Relaxed surfaces of Mn2ZnC (P63/mmc)

Miller indices refer to the conventional cell with roughly a = 3.0 Å, c = 12.6 Å. A slab's termination, or an adsorbate's site, needn't be the most stable one. Unless it was free, the lattice is the bulk crystal's, which may come from another functional.

A (0001) slab (2 C, 4 Mn and 2 Zn atoms, net moment 0.8 μB), relaxed in r2SCAN with the first 3 atoms held:
8
Lattice="2.8718 0 0 -1.4359 2.4871 0 0 0 24.9601" pbc="T T F"
Zn 1.436 0.829 11.419
Mn 0 1.658 13.541
C 0 0 14.62
Mn 1.436 0.829 7.131
C 0 0 8.205
Mn 0 1.658 9.3
Mn 1.436 0.829 15.692
Zn 0 1.658 17.771
